Relaxed structures from a DFT study of AlH(acac) adsorbed on Co(0001)

They can include metastable forms and reference structures, such as a clean host or a free molecule. Learned potentials proposed many of the starting structures, and made any amorphous part.

A slab (AlC5Co64H8O2, net moment 102.3 μB), relaxed in rev-vdW-DF2 with the first 32 atoms held:
80
Lattice="9.913 0 0 -4.9565 8.5849 0 0 0 25" pbc="T T F"
Co 0 1.431 6
Co 2.478 1.431 6
Co 4.957 1.431 6
Co 7.435 1.431 6
Co -1.239 3.577 6
Co 1.239 3.577 6
Co 3.717 3.577 6
Co 6.196 3.577 6
Co -2.478 5.723 6
Co 0 5.723 6
Co 2.478 5.723 6
Co 4.957 5.723 6
Co -3.717 7.87 6
Co -1.239 7.87 6
Co 1.239 7.87 6
Co 3.717 7.87 6
Co 1.239 0.715 8.001
Co 3.717 0.715 8.001
Co 6.196 0.715 8.001
Co 8.674 0.715 8.001
Co 0 2.862 8.001
Co 2.478 2.862 8.001
Co 4.957 2.862 8.001
Co 7.435 2.862 8.001
Co -1.239 5.008 8.001
Co 1.239 5.008 8.001
Co 3.717 5.008 8.001
Co 6.196 5.008 8.001
Co -2.478 7.154 8.001
Co 0 7.154 8.001
Co 2.478 7.154 8.001
Co 4.957 7.154 8.001
Co 2.481 1.416 10.001
Co 7.441 1.431 10.035
Co 0.007 1.451 10.047
Co -1.227 3.571 10.045
Co -2.473 5.715 10.041
Co 0.012 5.714 10.049
Co 2.457 5.715 10.033
Co 4.976 5.723 10.004
Co -3.713 7.862 10.03
Co -1.233 7.862 10.028
Co 1.242 7.876 10.031
Co 3.725 7.865 10.026
Co 4.965 1.445 10.053
Co 1.229 3.593 10.063
Co 3.728 3.559 10.054
Co 6.187 3.571 10.054
Co 1.238 0.669 11.945
Co 2.435 2.788 11.927
Co 3.736 5.059 11.905
Co 3.731 0.689 11.95
Co 6.211 0.715 11.978
Co 8.684 0.717 11.966
Co 7.462 2.863 11.973
Co -1.247 5.011 11.965
Co 6.185 5.014 11.984
Co -2.473 7.142 11.976
Co 4.952 7.141 11.971
Co 0.004 7.17 11.961
Co 2.489 7.169 11.961
Co 4.991 2.849 12.138
Co 0.027 2.862 12.114
Co 1.237 5.058 12.094
H 5.018 2.632 13.779
Al 3.601 3.68 13.892
O 2.152 2.575 13.978
C 0.833 3.083 14.018
C 0.778 4.552 14.242
H -0.232 4.953 14.382
H 0.002 1.191 14.69
H -1.075 2.595 14.936
C 1.789 5.321 14.854
C -0.029 2.256 14.959
H 2.24 7.409 14.959
O 3.026 4.895 15.076
H 0.496 7.035 15.129
C 1.51 6.696 15.374
H 0.36 2.373 15.99
H 1.647 6.691 16.469

A slab (AlC5Co64H8O2, net moment 103.1 μB), relaxed in rev-vdW-DF2 with the first 32 atoms held:
80
Lattice="9.913 0 0 -4.9565 8.5849 0 0 0 25" pbc="T T F"
Co 0 1.431 6
Co 2.478 1.431 6
Co 4.957 1.431 6
Co 7.435 1.431 6
Co -1.239 3.577 6
Co 1.239 3.577 6
Co 3.717 3.577 6
Co 6.196 3.577 6
Co -2.478 5.723 6
Co 0 5.723 6
Co 2.478 5.723 6
Co 4.957 5.723 6
Co -3.717 7.87 6
Co -1.239 7.87 6
Co 1.239 7.87 6
Co 3.717 7.87 6
Co 1.239 0.715 8.001
Co 3.717 0.715 8.001
Co 6.196 0.715 8.001
Co 8.674 0.715 8.001
Co 0 2.862 8.001
Co 2.478 2.862 8.001
Co 4.957 2.862 8.001
Co 7.435 2.862 8.001
Co -1.239 5.008 8.001
Co 1.239 5.008 8.001
Co 3.717 5.008 8.001
Co 6.196 5.008 8.001
Co -2.478 7.154 8.001
Co 0 7.154 8.001
Co 2.478 7.154 8.001
Co 4.957 7.154 8.001
Co 0.007 1.424 10.04
Co 2.482 1.427 10.041
Co 4.961 1.444 10.046
Co 7.447 1.427 10.021
Co -1.231 3.578 10.033
Co 1.245 3.574 10.046
Co 3.726 3.571 10.045
Co 6.19 3.568 10.048
Co -2.475 5.72 10.041
Co 0.003 5.719 10.044
Co 2.484 5.717 10.047
Co 4.961 5.721 10.041
Co -3.712 7.866 10.041
Co -1.233 7.869 10.041
Co 1.242 7.856 10.021
Co 3.724 7.866 10.04
Co 6.22 0.689 11.942
Co 1.239 0.714 11.982
Co 3.726 0.705 11.985
Co 8.668 0.714 11.994
Co 7.455 2.849 11.963
Co -0.003 2.857 11.981
Co 2.462 2.859 11.986
Co -1.237 5.003 11.984
Co 1.236 5.008 11.992
Co 3.71 5.021 11.989
Co 6.208 5.014 11.98
Co -2.474 7.156 11.981
Co 0.006 7.156 11.981
Co 2.477 7.159 11.982
Co 4.957 7.157 11.981
Co 4.919 2.894 12.085
H 4.577 3.175 13.615
Al 5.986 2.054 13.964
O 7.213 2.819 15.08
O 5.533 0.744 15.152
H 0.003 2.79 15.157
H 1.217 6.694 15.31
C 8.03 2.049 15.741
C 6.475 0.133 15.807
C 7.725 0.718 16.064
C -0.572 2.664 16.095
C 1.203 7.321 16.222
H -0.729 3.673 16.505
H 8.473 0.131 16.594
H 0.181 7.27 16.624
H 0.009 2.05 16.791
H 1.924 6.918 16.943

A slab (AlC5Co64H8O2, net moment 103.1 μB), relaxed in rev-vdW-DF2 with the first 32 atoms held:
80
Lattice="9.913 0 0 -4.9565 8.5849 0 0 0 25" pbc="T T F"
Co 0 1.431 6
Co 2.478 1.431 6
Co 4.957 1.431 6
Co 7.435 1.431 6
Co -1.239 3.577 6
Co 1.239 3.577 6
Co 3.717 3.577 6
Co 6.196 3.577 6
Co -2.478 5.723 6
Co 0 5.723 6
Co 2.478 5.723 6
Co 4.957 5.723 6
Co -3.717 7.87 6
Co -1.239 7.87 6
Co 1.239 7.87 6
Co 3.717 7.87 6
Co 1.239 0.715 8.001
Co 3.717 0.715 8.001
Co 6.196 0.715 8.001
Co 8.674 0.715 8.001
Co 0 2.862 8.001
Co 2.478 2.862 8.001
Co 4.957 2.862 8.001
Co 7.435 2.862 8.001
Co -1.239 5.008 8.001
Co 1.239 5.008 8.001
Co 3.717 5.008 8.001
Co 6.196 5.008 8.001
Co -2.478 7.154 8.001
Co 0 7.154 8.001
Co 2.478 7.154 8.001
Co 4.957 7.154 8.001
Co 0.01 1.423 10.028
Co 2.485 1.43 10.041
Co 4.963 1.427 10.04
Co 7.439 1.43 10.04
Co -1.237 3.571 10.022
Co 1.247 3.589 10.048
Co 3.727 3.574 10.04
Co 6.203 3.572 10.039
Co -2.476 5.728 10.024
Co 0.021 5.715 10.047
Co 2.481 5.718 10.045
Co 4.962 5.721 10.044
Co -3.71 7.869 10.044
Co -1.23 7.865 10.042
Co 1.247 7.869 10.041
Co 3.723 7.866 10.043
Co -1.263 4.999 11.944
Co 1.24 0.717 11.983
Co 3.723 0.714 11.982
Co 6.202 0.718 11.982
Co 8.679 0.719 11.978
Co -0.015 2.846 11.955
Co 2.482 2.849 11.98
Co 4.966 2.861 11.982
Co 7.445 2.865 11.998
Co 3.74 5.005 11.988
Co 6.205 5.006 11.979
Co -2.474 7.149 11.982
Co -0.006 7.157 11.984
Co 2.49 7.168 11.987
Co 4.964 7.156 11.989
Co 1.288 5.032 12.089
H 1.676 5.241 13.621
Al 0.079 4.407 13.963
H 9.043 0.523 15.137
O 0.246 2.989 15.099
O -0.987 5.358 15.099
H 6.259 5.835 15.109
C -0.817 2.55 15.711
C -1.958 4.74 15.706
C -1.933 3.361 15.969
C 9.121 1.106 16.076
C -3.134 5.586 16.055
H 0.178 0.849 16.526
H 7.116 2.912 16.456
H -2.798 6.538 16.49
H 8.298 0.822 16.742
H 6.076 5.079 16.726

A slab (AlC5Co64H8O2, net moment 102.5 μB), relaxed in rev-vdW-DF2 with the first 32 atoms held:
80
Lattice="9.913 0 0 -4.9565 8.5849 0 0 0 25" pbc="T T F"
Co 0 1.431 6
Co 2.478 1.431 6
Co 4.957 1.431 6
Co 7.435 1.431 6
Co -1.239 3.577 6
Co 1.239 3.577 6
Co 3.717 3.577 6
Co 6.196 3.577 6
Co -2.478 5.723 6
Co 0 5.723 6
Co 2.478 5.723 6
Co 4.957 5.723 6
Co -3.717 7.87 6
Co -1.239 7.87 6
Co 1.239 7.87 6
Co 3.717 7.87 6
Co 1.239 0.715 8.001
Co 3.717 0.715 8.001
Co 6.196 0.715 8.001
Co 8.674 0.715 8.001
Co 0 2.862 8.001
Co 2.478 2.862 8.001
Co 4.957 2.862 8.001
Co 7.435 2.862 8.001
Co -1.239 5.008 8.001
Co 1.239 5.008 8.001
Co 3.717 5.008 8.001
Co 6.196 5.008 8.001
Co -2.478 7.154 8.001
Co 0 7.154 8.001
Co 2.478 7.154 8.001
Co 4.957 7.154 8.001
Co 0.006 1.432 10.027
Co 2.501 1.408 10.034
Co 7.42 1.419 10.047
Co -1.23 3.577 10.03
Co 1.235 3.585 10.006
Co 6.212 3.578 10
Co -2.469 5.723 10.027
Co 0.01 5.724 10.041
Co -3.721 7.86 10.031
Co -1.232 7.877 10.049
Co 1.245 7.873 10.045
Co 3.721 7.864 10.037
Co 4.955 1.404 10.063
Co 3.732 3.587 10.055
Co 2.494 5.71 10.055
Co 4.945 5.714 10.054
Co 2.428 2.845 11.907
Co 5.041 2.857 11.924
Co 7.48 2.878 11.946
Co 6.217 5.027 11.948
Co 1.223 0.712 11.961
Co 8.674 0.717 11.967
Co 0.017 2.859 11.973
Co -1.228 5.015 11.976
Co 1.241 4.992 11.984
Co -2.49 7.148 11.961
Co 0.006 7.143 11.967
Co 2.467 7.172 11.974
Co 4.953 7.161 11.981
Co 3.681 0.685 12.096
Co 6.189 0.735 12.114
Co 3.714 5.04 12.141
H 3.886 5.172 13.78
Al 3.69 3.417 13.894
C 5.609 1.332 14.016
O 5.378 2.726 13.973
C 4.372 0.541 14.252
H -0.42 8.052 14.392
H 7.662 1.583 14.681
C 3.202 1.025 14.869
H 2.047 8.526 14.937
H 1.178 0.341 14.95
C 6.762 1.013 14.956
O 2.941 2.308 15.084
H -2.565 7.626 15.171
C 2.157 0.09 15.391
H 6.466 1.294 15.986
H 2.069 0.233 16.48
